Relaxed structures: P63/mmc MoS2(0001) on I4/mmm Sr3Ti2O7(001)

9 cells of MoS2(0001) on 5 of Sr3Ti2O7(001), with [1-100] along [1-10]; the film is strained by +0.2% and −3.6% in the plane and +1.6% along its normal. The learned potential PET-MAD placed the film on the substrate, for up to three pairs of terminations. DFT then relaxed up to 6 Å on each side of the interface, with the rest of the substrate held and the rest of the film rigid, and the same atoms of each slab alone.

The interface (36 Mo, 70 O, 72 S, 30 Sr and 20 Ti atoms), relaxed in r2SCAN+rVV10:
228
Lattice="3.896 3.896 0 -11.6881 7.7921 0 0 0 56" pbc="T T F"
O -3.9 3.893 6.675
O -0.004 3.893 6.675
O 3.892 3.893 6.675
O -7.796 7.789 6.675
O -3.9 7.789 6.675
Sr -1.94 1.952 6.876
Sr -5.836 5.848 6.876
Sr -1.94 5.848 6.876
Sr -9.732 9.744 6.876
Sr -5.836 9.744 6.876
O -0.001 1.946 8.624
Ti -3.891 3.898 8.584
O -1.949 3.894 8.624
Ti 0.005 3.898 8.584
O 1.947 3.894 8.624
O -7.793 5.842 8.624
O -3.897 5.842 8.624
O -0.001 5.842 8.624
Ti -11.683 7.794 8.584
O -9.741 7.79 8.624
Ti -7.787 7.794 8.584
O -5.845 7.79 8.624
Ti -3.891 7.794 8.584
O -1.949 7.79 8.624
O -7.793 9.738 8.624
Sr -1.943 1.949 10.606
O -3.898 3.894 10.592
O -0.002 3.894 10.592
O 3.894 3.894 10.592
Sr -5.839 5.845 10.606
Sr -1.943 5.845 10.606
O -7.794 7.79 10.592
O -3.898 7.79 10.592
Sr -9.735 9.741 10.606
Sr -5.839 9.741 10.606
O 0 1.948 12.532
O -5.844 3.896 12.532
O -1.948 3.896 12.532
O 1.948 3.896 12.532
O -7.792 5.844 12.532
O -3.896 5.844 12.532
O 0 5.844 12.532
O -9.74 7.792 12.532
O -5.844 7.792 12.532
O -7.792 9.74 12.532
Ti 0 0 12.561
Ti -3.896 3.896 12.561
Ti 0 3.896 12.561
Ti -7.792 7.792 12.561
Ti -3.896 7.792 12.561
Sr -1.948 1.948 14.329
Sr 1.948 1.948 14.329
Sr -5.844 5.844 14.329
Sr -1.948 5.844 14.329
Sr -5.844 9.74 14.329
O 0 0 14.518
O -3.896 3.896 14.518
O 0 3.896 14.518
O -7.792 7.792 14.518
O -3.896 7.792 14.518
O -1.948 1.948 16.804
O 1.948 1.948 16.804
O -5.844 5.844 16.804
O -1.948 5.844 16.804
O -5.844 9.74 16.804
Sr 0 0 16.993
Sr -3.896 3.896 16.993
Sr 0 3.896 16.993
Sr -7.792 7.792 16.993
Sr -3.896 7.792 16.993
Ti -1.948 1.948 18.761
O 0 1.948 18.79
Ti 1.948 1.948 18.761
O -5.844 3.896 18.79
O -1.948 3.896 18.79
O 1.948 3.896 18.79
O -7.792 5.844 18.79
Ti -5.844 5.844 18.761
O -3.896 5.844 18.79
Ti -1.948 5.844 18.761
O 0 5.844 18.79
O -9.74 7.792 18.79
O -5.844 7.792 18.79
O -7.792 9.74 18.79
Ti -5.844 9.74 18.761
O 1.944 1.944 20.738
O -1.942 1.953 20.738
Sr -3.898 3.896 20.728
Sr 0 3.896 20.728
Sr 3.895 3.896 20.727
O -5.841 5.846 20.738
O -1.952 5.84 20.738
Sr -7.793 7.793 20.728
Sr -3.897 7.792 20.728
O -5.842 9.742 20.738
Ti -1.948 1.949 22.735
O 0 1.949 22.714
Ti 1.947 1.948 22.736
O -1.944 3.896 22.713
O 1.949 3.897 22.689
Ti -5.845 5.845 22.735
O -3.896 5.839 22.71
Ti -1.949 5.844 22.736
O 0.001 5.848 22.689
O -7.792 5.851 22.7
O -9.743 7.792 22.709
O -5.837 7.792 22.7
O -1.953 7.793 22.694
O -7.791 9.737 22.694
Ti -5.844 9.74 22.735
Sr -3.906 3.887 24.465
Sr 0.01 3.908 24.468
Sr 3.885 3.888 24.465
Sr -7.79 7.796 24.467
Sr -3.894 7.797 24.467
O 1.965 1.966 24.648
O -1.929 5.861 24.648
O -1.969 1.926 24.652
O -5.853 5.839 24.651
O -5.848 9.731 24.65
S -0.953 2.917 27.509
S 2.08 3.777 27.502
S -6.145 4.208 27.503
S -3.123 5.082 27.506
S -0.093 5.949 27.501
S -8.313 6.381 27.506
S -5.281 7.245 27.507
S -10.476 8.539 27.506
S -7.454 9.413 27.503
Mo -0.53 1.176 29.08
Mo -2.694 3.34 29.08
Mo 0.341 4.211 29.081
Mo -4.862 5.504 29.081
Mo -1.829 6.368 29.081
Mo -10.054 6.8 29.081
Mo -7.02 7.673 29.082
Mo -3.989 8.538 29.082
Mo -9.19 9.832 29.081
S -0.952 2.918 30.652
S 2.077 3.782 30.654
S -6.149 4.213 30.655
S -3.121 5.078 30.654
S -0.088 5.947 30.654
S -8.311 6.38 30.654
S -5.281 7.247 30.654
S -10.48 8.541 30.654
S -7.449 9.409 30.655
S -0.538 1.166 33.779
S -2.703 3.33 33.779
S 0.328 4.196 33.779
S -4.867 5.495 33.779
S -1.837 6.361 33.779
S -10.062 6.794 33.779
S -7.032 7.659 33.779
S -4.001 8.525 33.779
S -9.196 9.824 33.779
Mo -0.964 2.905 35.349
Mo 2.067 3.771 35.349
Mo -6.158 4.204 35.349
Mo -3.128 5.069 35.349
Mo -0.098 5.935 35.349
Mo -8.323 6.368 35.349
Mo -5.293 7.234 35.349
Mo -10.487 8.532 35.349
Mo -7.457 9.398 35.349
S -0.539 1.165 36.92
S -2.703 3.33 36.92
S 0.327 4.196 36.92
S -4.867 5.494 36.92
S -1.837 6.36 36.92
S -10.062 6.793 36.92
S -7.032 7.659 36.92
S -4.002 8.525 36.92
S -9.197 9.823 36.92
S -0.967 2.899 40.08
S 2.064 3.764 40.08
S -6.161 4.197 40.08
S -3.131 5.063 40.08
S -0.101 5.929 40.08
S -8.326 6.362 40.08
S -5.296 7.228 40.08
S -10.49 8.526 40.08
S -7.46 9.392 40.08
Mo -0.541 1.16 41.651
Mo -2.706 3.324 41.651
Mo 0.324 4.19 41.651
Mo -4.87 5.489 41.651
Mo -1.84 6.354 41.651
Mo -10.065 6.787 41.651
Mo -7.035 7.653 41.651
Mo -4.005 8.519 41.651
Mo -9.199 9.818 41.651
S -0.965 2.899 43.222
S 2.065 3.765 43.222
S -6.16 4.198 43.222
S -3.13 5.064 43.222
S -0.099 5.929 43.222
S -8.324 6.362 43.222
S -5.294 7.228 43.222
S -10.489 8.527 43.222
S -7.459 9.393 43.222
S -0.532 1.171 46.273
S -2.696 3.336 46.273
S 0.334 4.202 46.273
S -4.861 5.5 46.273
S -1.83 6.366 46.273
S -10.055 6.799 46.273
S -7.025 7.665 46.273
S -3.995 8.53 46.273
S -9.19 9.829 46.273
Mo -0.957 2.909 47.843
Mo 2.073 3.775 47.843
Mo -6.152 4.207 47.843
Mo -3.122 5.073 47.843
Mo -0.091 5.939 47.843
Mo -8.316 6.372 47.843
Mo -5.286 7.238 47.843
Mo -10.481 8.536 47.843
Mo -7.45 9.402 47.843
S -0.53 1.171 49.413
S -2.695 3.335 49.413
S 0.336 4.201 49.413
S -4.859 5.5 49.413
S -1.829 6.365 49.413
S -10.054 6.798 49.413
S -7.023 7.664 49.413
S -3.993 8.53 49.413
S -9.188 9.829 49.413

The strained slab of P63/mmc MoS2(0001) alone (36 Mo and 72 S atoms), relaxed in r2SCAN+rVV10:
108
Lattice="3.896 3.896 0 -11.6881 7.7921 0 0 0 35.84" pbc="T T F"
S -0.967 2.906 7.008
S 2.063 3.772 7.008
S -6.161 4.206 7.008
S -3.131 5.071 7.008
S -0.101 5.937 7.008
S -8.326 6.37 7.008
S -5.296 7.236 7.008
S -10.491 8.534 7.008
S -7.46 9.4 7.008
Mo -0.543 1.167 8.578
Mo -2.707 3.331 8.578
Mo 0.323 4.197 8.578
Mo -4.871 5.496 8.578
Mo -1.841 6.362 8.578
Mo -10.066 6.795 8.579
Mo -7.036 7.66 8.578
Mo -4.006 8.526 8.579
Mo -9.201 9.825 8.579
S -0.967 2.908 10.148
S 2.063 3.773 10.149
S -6.162 4.206 10.148
S -3.132 5.072 10.149
S -0.101 5.938 10.148
S -8.326 6.371 10.149
S -5.296 7.236 10.148
S -10.491 8.535 10.149
S -7.461 9.401 10.149
S -0.529 1.172 13.197
S -2.694 3.337 13.197
S 0.337 4.202 13.197
S -4.858 5.501 13.197
S -1.828 6.367 13.197
S -10.053 6.8 13.197
S -7.022 7.665 13.197
S -3.992 8.531 13.197
S -9.187 9.83 13.197
Mo -0.955 2.911 14.768
Mo 2.076 3.777 14.768
Mo -6.149 4.21 14.768
Mo -3.119 5.075 14.768
Mo -0.089 5.941 14.768
Mo -8.314 6.374 14.768
Mo -5.284 7.24 14.768
Mo -10.478 8.538 14.768
Mo -7.448 9.404 14.768
S -0.53 1.171 16.339
S -2.694 3.336 16.339
S 0.336 4.202 16.339
S -4.858 5.5 16.339
S -1.828 6.366 16.339
S -10.053 6.799 16.339
S -7.023 7.665 16.339
S -3.993 8.53 16.339
S -9.187 9.829 16.339
S -0.958 2.905 19.499
S 2.073 3.77 19.499
S -6.152 4.203 19.499
S -3.122 5.069 19.499
S -0.092 5.935 19.499
S -8.317 6.368 19.499
S -5.286 7.234 19.499
S -10.481 8.532 19.499
S -7.451 9.398 19.499
Mo -0.532 1.166 21.07
Mo -2.697 3.33 21.07
Mo 0.333 4.196 21.07
Mo -4.861 5.495 21.07
Mo -1.831 6.36 21.07
Mo -10.056 6.793 21.07
Mo -7.026 7.659 21.07
Mo -3.995 8.525 21.07
Mo -9.19 9.824 21.07
S -0.956 2.905 22.641
S 2.074 3.771 22.641
S -6.151 4.204 22.641
S -3.12 5.07 22.641
S -0.09 5.936 22.641
S -8.315 6.368 22.641
S -5.285 7.234 22.641
S -10.48 8.533 22.641
S -7.449 9.399 22.641
S -0.523 1.177 25.691
S -2.687 3.342 25.691
S 0.343 4.208 25.691
S -4.851 5.506 25.691
S -1.821 6.372 25.691
S -10.046 6.805 25.691
S -7.016 7.671 25.691
S -3.986 8.536 25.691
S -9.18 9.835 25.691
Mo -0.948 2.915 27.261
Mo 2.082 3.781 27.261
Mo -6.143 4.213 27.261
Mo -3.112 5.079 27.261
Mo -0.082 5.945 27.261
Mo -8.307 6.378 27.261
Mo -5.277 7.244 27.261
Mo -10.472 8.542 27.261
Mo -7.441 9.408 27.261
S -0.521 1.177 28.832
S -2.685 3.341 28.832
S 0.345 4.207 28.832
S -4.85 5.506 28.832
S -1.82 6.371 28.832
S -10.045 6.804 28.832
S -7.014 7.67 28.832
S -3.984 8.536 28.832
S -9.179 9.835 28.832
